Relaxed point defects in MgAcI5 (P2/m)

Each is one defect in a periodic cell, named by the atoms that it adds and removes. Nearby atoms may have rearranged, and its site needn't be the most stable one. Unless it was free, the lattice is the bulk crystal's, which may come from another functional.

Te in place of one I atom (Ac12I59Mg12Te, charge -1), relaxed in r2SCAN+rVV10:
84
Lattice="0 -13.3713 0 -15.704 0 -1.428 4.5412 0 -16.5227" pbc="T T T"
Mg -9.11 -11.326 -16.835
Mg -9.108 -2.049 -16.834
Mg -8.455 -6.689 -16.461
I -7.339 -9.126 -15.965
I -7.344 -4.249 -15.966
I -7.387 0 -15.992
I 1.53 -6.686 -15.169
I -3.937 -11.173 -14.967
I 1.383 -11.146 -14.963
I -4.006 -6.685 -15.02
I -3.938 -2.201 -14.968
I 1.381 -2.219 -14.96
I -10.687 -6.685 -14.76
I -10.722 -11.136 -14.499
I -10.723 -2.235 -14.498
Mg 3.134 -8.984 -14.006
Mg 3.133 -4.385 -14.006
Mg 3.188 0.001 -14.012
Ac -4.925 -8.932 -12.768
Ac -4.924 -4.44 -12.767
I -1.417 -8.898 -12.704
I -1.42 -4.479 -12.704
Ac -4.902 -0.001 -12.703
I -1.417 0.001 -12.683
I -7.336 -6.684 -12.37
I -7.317 -11.159 -12.24
I -7.316 -2.215 -12.239
I 2.165 -13.369 -11.386
I 2.175 -8.86 -11.411
I 2.181 -4.52 -11.41
I -3.844 -11.12 -10.385
Ac -0.264 -11.139 -10.394
I -3.903 -6.686 -10.415
Ac -0.297 -6.687 -10.373
I -3.846 -2.254 -10.384
Ac -0.261 -2.235 -10.397
I -9.935 -8.919 -9.738
I -13.432 -6.685 -9.686
I -9.928 -4.455 -9.74
I -13.427 -2.258 -9.693
I -9.953 0.001 -9.729
I 2.273 -11.111 -8.264
I -1.228 -8.915 -8.212
I -1.223 -4.455 -8.212
I -1.208 -0.001 -8.226
Ac -10.901 -11.137 -7.553
I -7.318 -11.115 -7.557
Ac -10.863 -6.683 -7.576
Ac -10.897 -2.233 -7.555
I -7.319 -2.25 -7.559
I -7.258 -6.685 -7.532
I -13.326 -0.002 -6.568
I -13.345 -8.849 -6.546
I -13.345 -4.513 -6.549
I -3.853 -11.159 -5.713
I -3.85 -2.211 -5.711
I -3.832 -6.684 -5.579
I -9.743 0.001 -5.266
I -9.737 -8.891 -5.247
Ac -6.236 -8.93 -5.179
I -9.735 -4.476 -5.248
Ac -6.236 -4.438 -5.18
Ac -6.259 0 -5.243
Mg -14.301 -4.387 -3.952
Mg -14.297 -8.984 -3.948
Mg -14.342 0 -3.938
I -0.439 -11.133 -3.453
I -0.44 -2.237 -3.453
I -0.48 -6.684 -3.195
I -7.223 -11.172 -2.984
I -12.543 -11.149 -2.993
I -12.547 -2.227 -2.994
I -7.225 -2.198 -2.982
I -7.159 -6.685 -2.929
I -12.697 -6.685 -2.788
I -3.777 -13.369 -1.963
I -3.823 -9.123 -1.989
I -3.825 -4.243 -1.99
Mg -2.713 -6.682 -1.495
Mg -2.059 -11.318 -1.122
Mg -2.056 -2.045 -1.119
I 0.001 -9.201 -0.002
I -0.001 -4.168 0
Te 0.001 0 -0.003
